Relaxed structures: Sc2Ni2O7

In Sc2Ni2O7, one Ni atom in 8 was replaced by Co, Pd or Pt. All runs used one cell of 44 atoms, in which the atoms and the lattice relaxed.

Sc2Ni2O7 (Fd-3m), relaxed in HSE06:
{"group": "Fd-3m", "origin": 2, "cell": {"a": 9.413}, "sites": [["Ni", "16d", 0, 0, 0.5], ["O", "8a", 0.125, 0.125, 0.125], ["O", "48f", 0.0841, 0.375, 0.875], ["Sc", "16c", 0, 0, 0]]}

Sc2Ni2O7 (Fd-3m), relaxed in r2SCAN:
{"group": "Fd-3m", "origin": 2, "cell": {"a": 9.45}, "sites": [["Ni", "16d", 0, 0, 0.5], ["O", "8a", 0.125, 0.125, 0.125], ["O", "48f", 0.085, 0.375, 0.875], ["Sc", "16c", 0, 0, 0]]}

Sc2Ni2O7 (Fd-3m), relaxed in r2SCAN+rVV10:
{"group": "Fd-3m", "origin": 2, "cell": {"a": 9.429}, "sites": [["Ni", "16d", 0, 0, 0.5], ["O", "8a", 0.125, 0.125, 0.125], ["O", "48f", 0.0851, 0.375, 0.875], ["Sc", "16c", 0, 0, 0]]}

Co substituting for Ni in Sc2Ni2O7 (Fd-3m), 1 in 8, spin-polarized, relaxed in HSE06:
{"group": "P2/m", "cell": {"a": 6.651, "b": 6.663, "c": 9.423, "beta": 90.18}, "sites": [["Co", "1a", 0, 0, 0], ["Ni", "1d", 0.5, 0, 0], ["Ni", "1f", 0, 0.5, 0.5], ["Ni", "1h", 0.5, 0.5, 0.5], ["Ni", "4o", 0.2507, 0.2503, 0.7496], ["O", "2m", 0.2491, 0, 0.082], ["O", "2m", 0.2494, 0, 0.3745], ["O", "2m", 0.2502, 0, 0.6656], ["O", "2n", 0.2497, 0.5, 0.4158], ["O", "2n", 0.25, 0.5, 0.1251], ["O", "2n", 0.2516, 0.5, 0.8338], ["O", "4o", 0.0412, 0.291, 0.6246], ["O", "4o", 0.043, 0.2101, 0.8747], ["O", "4o", 0.4599, 0.2909, 0.6248], ["O", "4o", 0.4604, 0.209, 0.8747], ["Sc", "1b", 0, 0.5, 0], ["Sc", "1c", 0, 0, 0.5], ["Sc", "1e", 0.5, 0.5, 0], ["Sc", "1g", 0.5, 0, 0.5], ["Sc", "4o", 0.249, 0.2508, 0.2507]]}

Co substituting for Ni in Sc2Ni2O7 (Fd-3m), 1 in 8, spin-polarized, relaxed in PBEsol:
{"group": "P2/m", "cell": {"a": 6.667, "b": 6.661, "c": 9.425, "beta": 90.15}, "sites": [["Co", "1g", 0.5, 0, 0.5], ["Ni", "1b", 0, 0.5, 0], ["Ni", "1c", 0, 0, 0.5], ["Ni", "1e", 0.5, 0.5, 0], ["Ni", "4o", 0.2493, 0.2501, 0.7501], ["O", "2m", 0.2493, 0, 0.8366], ["O", "2m", 0.2504, 0, 0.1253], ["O", "2m", 0.2506, 0, 0.4158], ["O", "2n", 0.2499, 0.5, 0.6634], ["O", "2n", 0.2502, 0.5, 0.0863], ["O", "2n", 0.2504, 0.5, 0.375], ["O", "4o", 0.0376, 0.2114, 0.6253], ["O", "4o", 0.038, 0.2888, 0.875], ["O", "4o", 0.4591, 0.2099, 0.6247], ["O", "4o", 0.4614, 0.2886, 0.8749], ["Sc", "1a", 0, 0, 0], ["Sc", "1d", 0.5, 0, 0], ["Sc", "1f", 0, 0.5, 0.5], ["Sc", "1h", 0.5, 0.5, 0.5], ["Sc", "4o", 0.25, 0.2504, 0.2495]]}

Co substituting for Ni in Sc2Ni2O7 (Fd-3m), 1 in 8, spin-polarized, relaxed in r2SCAN:
{"group": "P2/m", "cell": {"a": 6.674, "b": 6.687, "c": 9.457, "beta": 90.23}, "sites": [["Co", "1a", 0, 0, 0], ["Ni", "1d", 0.5, 0, 0], ["Ni", "1f", 0, 0.5, 0.5], ["Ni", "1h", 0.5, 0.5, 0.5], ["Ni", "4o", 0.251, 0.2502, 0.7496], ["O", "2m", 0.2482, 0, 0.0819], ["O", "2m", 0.2492, 0, 0.3743], ["O", "2m", 0.2505, 0, 0.6647], ["O", "2n", 0.2496, 0.5, 0.4149], ["O", "2n", 0.25, 0.5, 0.1252], ["O", "2n", 0.2516, 0.5, 0.8347], ["O", "4o", 0.0404, 0.29, 0.6247], ["O", "4o", 0.0427, 0.2107, 0.8751], ["O", "4o", 0.4609, 0.29, 0.6248], ["O", "4o", 0.4619, 0.2098, 0.8746], ["Sc", "1b", 0, 0.5, 0], ["Sc", "1c", 0, 0, 0.5], ["Sc", "1e", 0.5, 0.5, 0], ["Sc", "1g", 0.5, 0, 0.5], ["Sc", "4o", 0.2486, 0.2511, 0.251]]}

Co substituting for Ni in Sc2Ni2O7 (Fd-3m), 1 in 8, spin-polarized, relaxed in r2SCAN+rVV10:
{"group": "P2/m", "cell": {"a": 6.661, "b": 6.673, "c": 9.437, "beta": 90.24}, "sites": [["Co", "1a", 0, 0, 0], ["Ni", "1d", 0.5, 0, 0], ["Ni", "1f", 0, 0.5, 0.5], ["Ni", "1h", 0.5, 0.5, 0.5], ["Ni", "4o", 0.2511, 0.2502, 0.7497], ["O", "2m", 0.2483, 0, 0.082], ["O", "2m", 0.2492, 0, 0.3743], ["O", "2m", 0.2506, 0, 0.6646], ["O", "2n", 0.2495, 0.5, 0.4147], ["O", "2n", 0.25, 0.5, 0.1251], ["O", "2n", 0.2516, 0.5, 0.8348], ["O", "4o", 0.0403, 0.2899, 0.6248], ["O", "4o", 0.0426, 0.2107, 0.8751], ["O", "4o", 0.4611, 0.2898, 0.6248], ["O", "4o", 0.462, 0.2098, 0.8746], ["Sc", "1b", 0, 0.5, 0], ["Sc", "1c", 0, 0, 0.5], ["Sc", "1e", 0.5, 0.5, 0], ["Sc", "1g", 0.5, 0, 0.5], ["Sc", "4o", 0.2486, 0.251, 0.2508]]}

Pd substituting for Ni in Sc2Ni2O7 (Fd-3m), 1 in 8, relaxed in HSE06:
{"group": "P2/m", "cell": {"a": 6.679, "b": 6.698, "c": 9.46, "beta": 90.22}, "sites": [["Ni", "1b", 0, 0.5, 0], ["Ni", "1e", 0.5, 0.5, 0], ["Ni", "1g", 0.5, 0, 0.5], ["Ni", "4o", 0.2487, 0.2522, 0.7518], ["O", "2m", 0.2472, 0, 0.8336], ["O", "2m", 0.2506, 0, 0.124], ["O", "2m", 0.259, 0, 0.4071], ["O", "2n", 0.2503, 0.5, 0.0836], ["O", "2n", 0.2521, 0.5, 0.3747], ["O", "2n", 0.2544, 0.5, 0.6686], ["O", "4o", 0.0372, 0.2212, 0.6299], ["O", "4o", 0.0417, 0.2915, 0.8772], ["O", "4o", 0.4531, 0.2101, 0.6236], ["O", "4o", 0.4594, 0.2905, 0.8755], ["Pd", "1c", 0, 0, 0.5], ["Sc", "1a", 0, 0, 0], ["Sc", "1d", 0.5, 0, 0], ["Sc", "1f", 0, 0.5, 0.5], ["Sc", "1h", 0.5, 0.5, 0.5], ["Sc", "4o", 0.2546, 0.2521, 0.2474]]}

Pd substituting for Ni in Sc2Ni2O7 (Fd-3m), 1 in 8, relaxed in PBEsol:
{"group": "P2/m", "cell": {"a": 6.684, "b": 6.707, "c": 9.471, "beta": 90.26}, "sites": [["Ni", "1b", 0, 0.5, 0], ["Ni", "1e", 0.5, 0.5, 0], ["Ni", "1g", 0.5, 0, 0.5], ["Ni", "4o", 0.2489, 0.2522, 0.7519], ["O", "2m", 0.2476, 0, 0.8361], ["O", "2m", 0.2506, 0, 0.1241], ["O", "2m", 0.2591, 0, 0.4049], ["O", "2n", 0.2504, 0.5, 0.0859], ["O", "2n", 0.2519, 0.5, 0.3747], ["O", "2n", 0.2549, 0.5, 0.6662], ["O", "4o", 0.0348, 0.2233, 0.63], ["O", "4o", 0.0395, 0.289, 0.8773], ["O", "4o", 0.4557, 0.2124, 0.6236], ["O", "4o", 0.4615, 0.2881, 0.8755], ["Pd", "1c", 0, 0, 0.5], ["Sc", "1a", 0, 0, 0], ["Sc", "1d", 0.5, 0, 0], ["Sc", "1f", 0, 0.5, 0.5], ["Sc", "1h", 0.5, 0.5, 0.5], ["Sc", "4o", 0.2546, 0.2522, 0.2473]]}

Pd substituting for Ni in Sc2Ni2O7 (Fd-3m), 1 in 8, relaxed in r2SCAN:
{"group": "P2/m", "cell": {"a": 6.703, "b": 6.726, "c": 9.499, "beta": 90.25}, "sites": [["Ni", "1b", 0, 0.5, 0], ["Ni", "1e", 0.5, 0.5, 0], ["Ni", "1g", 0.5, 0, 0.5], ["Ni", "4o", 0.2487, 0.2523, 0.7519], ["O", "2m", 0.2472, 0, 0.8345], ["O", "2m", 0.2506, 0, 0.124], ["O", "2m", 0.2595, 0, 0.4058], ["O", "2n", 0.2504, 0.5, 0.0845], ["O", "2n", 0.2521, 0.5, 0.3747], ["O", "2n", 0.2548, 0.5, 0.6678], ["O", "4o", 0.0359, 0.2225, 0.6301], ["O", "4o", 0.0409, 0.2905, 0.8773], ["O", "4o", 0.4538, 0.211, 0.6235], ["O", "4o", 0.4602, 0.2894, 0.8755], ["Pd", "1c", 0, 0, 0.5], ["Sc", "1a", 0, 0, 0], ["Sc", "1d", 0.5, 0, 0], ["Sc", "1f", 0, 0.5, 0.5], ["Sc", "1h", 0.5, 0.5, 0.5], ["Sc", "4o", 0.2547, 0.2521, 0.2473]]}

Pd substituting for Ni in Sc2Ni2O7 (Fd-3m), 1 in 8, relaxed in r2SCAN+rVV10:
{"group": "P2/m", "cell": {"a": 6.688, "b": 6.712, "c": 9.477, "beta": 90.27}, "sites": [["Ni", "1b", 0, 0.5, 0], ["Ni", "1e", 0.5, 0.5, 0], ["Ni", "1g", 0.5, 0, 0.5], ["Ni", "4o", 0.2487, 0.2523, 0.7519], ["O", "2m", 0.2472, 0, 0.8346], ["O", "2m", 0.2506, 0, 0.124], ["O", "2m", 0.2593, 0, 0.4055], ["O", "2n", 0.2503, 0.5, 0.0846], ["O", "2n", 0.252, 0.5, 0.3747], ["O", "2n", 0.2547, 0.5, 0.6676], ["O", "4o", 0.0356, 0.2226, 0.6301], ["O", "4o", 0.0407, 0.2905, 0.8774], ["O", "4o", 0.4539, 0.2113, 0.6235], ["O", "4o", 0.4603, 0.2893, 0.8755], ["Pd", "1c", 0, 0, 0.5], ["Sc", "1a", 0, 0, 0], ["Sc", "1d", 0.5, 0, 0], ["Sc", "1f", 0, 0.5, 0.5], ["Sc", "1h", 0.5, 0.5, 0.5], ["Sc", "4o", 0.2547, 0.2521, 0.2473]]}

Pt substituting for Ni in Sc2Ni2O7 (Fd-3m), 1 in 8, relaxed in HSE06:
{"group": "P2/m", "cell": {"a": 6.68, "b": 6.712, "c": 9.472, "beta": 90.34}, "sites": [["Ni", "1b", 0, 0.5, 0], ["Ni", "1e", 0.5, 0.5, 0], ["Ni", "1g", 0.5, 0, 0.5], ["Ni", "4o", 0.248, 0.2525, 0.7519], ["O", "2m", 0.2463, 0, "5/6"], ["O", "2m", 0.2511, 0, 0.1239], ["O", "2m", 0.2598, 0, 0.4055], ["O", "2n", 0.2508, 0.5, 0.0835], ["O", "2n", 0.2524, 0.5, 0.3744], ["O", "2n", 0.2548, 0.5, 0.6688], ["O", "4o", 0.0356, 0.223, 0.6303], ["O", "4o", 0.0415, 0.2915, 0.8774], ["O", "4o", 0.4518, 0.2102, 0.6232], ["O", "4o", 0.4592, 0.2904, 0.8756], ["Pt", "1c", 0, 0, 0.5], ["Sc", "1a", 0, 0, 0], ["Sc", "1d", 0.5, 0, 0], ["Sc", "1f", 0, 0.5, 0.5], ["Sc", "1h", 0.5, 0.5, 0.5], ["Sc", "4o", 0.2565, 0.2531, 0.2461]]}

Pt substituting for Ni in Sc2Ni2O7 (Fd-3m), 1 in 8, relaxed in PBEsol:
{"group": "P2/m", "cell": {"a": 6.686, "b": 6.717, "c": 9.481, "beta": 90.35}, "sites": [["Ni", "1b", 0, 0.5, 0], ["Ni", "1e", 0.5, 0.5, 0], ["Ni", "1g", 0.5, 0, 0.5], ["Ni", "4o", 0.2486, 0.2526, 0.7521], ["O", "2m", 0.247, 0, 0.836], ["O", "2m", 0.2509, 0, 0.1241], ["O", "2m", 0.2592, 0, 0.4038], ["O", "2n", 0.2506, 0.5, 0.0856], ["O", "2n", 0.2519, 0.5, 0.3744], ["O", "2n", 0.255, 0.5, 0.6663], ["O", "4o", 0.0334, 0.2241, 0.6301], ["O", "4o", 0.0393, 0.2892, 0.8775], ["O", "4o", 0.455, 0.2123, 0.6233], ["O", "4o", 0.4615, 0.2881, 0.8757], ["Pt", "1c", 0, 0, 0.5], ["Sc", "1a", 0, 0, 0], ["Sc", "1d", 0.5, 0, 0], ["Sc", "1f", 0, 0.5, 0.5], ["Sc", "1h", 0.5, 0.5, 0.5], ["Sc", "4o", 0.2564, 0.2532, 0.246]]}

Pt substituting for Ni in Sc2Ni2O7 (Fd-3m), 1 in 8, relaxed in r2SCAN:
{"group": "P2/m", "cell": {"a": 6.703, "b": 6.737, "c": 9.506, "beta": 90.36}, "sites": [["Ni", "1b", 0, 0.5, 0], ["Ni", "1e", 0.5, 0.5, 0], ["Ni", "1g", 0.5, 0, 0.5], ["Ni", "4o", 0.2482, 0.2526, 0.752], ["O", "2m", 0.2465, 0, 0.8343], ["O", "2m", 0.251, 0, 0.1239], ["O", "2m", 0.2594, 0, 0.4043], ["O", "2n", 0.2508, 0.5, 0.0845], ["O", "2n", 0.2522, 0.5, 0.3744], ["O", "2n", 0.2548, 0.5, 0.668], ["O", "4o", 0.0345, 0.2236, 0.6301], ["O", "4o", 0.0407, 0.2904, 0.8774], ["O", "4o", 0.4529, 0.2113, 0.6233], ["O", "4o", 0.46, 0.2892, 0.8756], ["Pt", "1c", 0, 0, 0.5], ["Sc", "1a", 0, 0, 0], ["Sc", "1d", 0.5, 0, 0], ["Sc", "1f", 0, 0.5, 0.5], ["Sc", "1h", 0.5, 0.5, 0.5], ["Sc", "4o", 0.2566, 0.2531, 0.2461]]}

Pt substituting for Ni in Sc2Ni2O7 (Fd-3m), 1 in 8, relaxed in r2SCAN+rVV10:
{"group": "P2/m", "cell": {"a": 6.689, "b": 6.723, "c": 9.487, "beta": 90.39}, "sites": [["Ni", "1b", 0, 0.5, 0], ["Ni", "1e", 0.5, 0.5, 0], ["Ni", "1g", 0.5, 0, 0.5], ["Ni", "4o", 0.2481, 0.2526, 0.752], ["O", "2m", 0.2463, 0, 0.8343], ["O", "2m", 0.251, 0, 0.1239], ["O", "2m", 0.2596, 0, 0.4041], ["O", "2n", 0.2506, 0.5, 0.0844], ["O", "2n", 0.2522, 0.5, 0.3744], ["O", "2n", 0.2548, 0.5, 0.6678], ["O", "4o", 0.034, 0.2238, 0.6302], ["O", "4o", 0.0405, 0.2905, 0.8775], ["O", "4o", 0.4527, 0.2112, 0.6231], ["O", "4o", 0.4601, 0.2893, 0.8757], ["Pt", "1c", 0, 0, 0.5], ["Sc", "1a", 0, 0, 0], ["Sc", "1d", 0.5, 0, 0], ["Sc", "1f", 0, 0.5, 0.5], ["Sc", "1h", 0.5, 0.5, 0.5], ["Sc", "4o", 0.2567, 0.253, 0.2461]]}
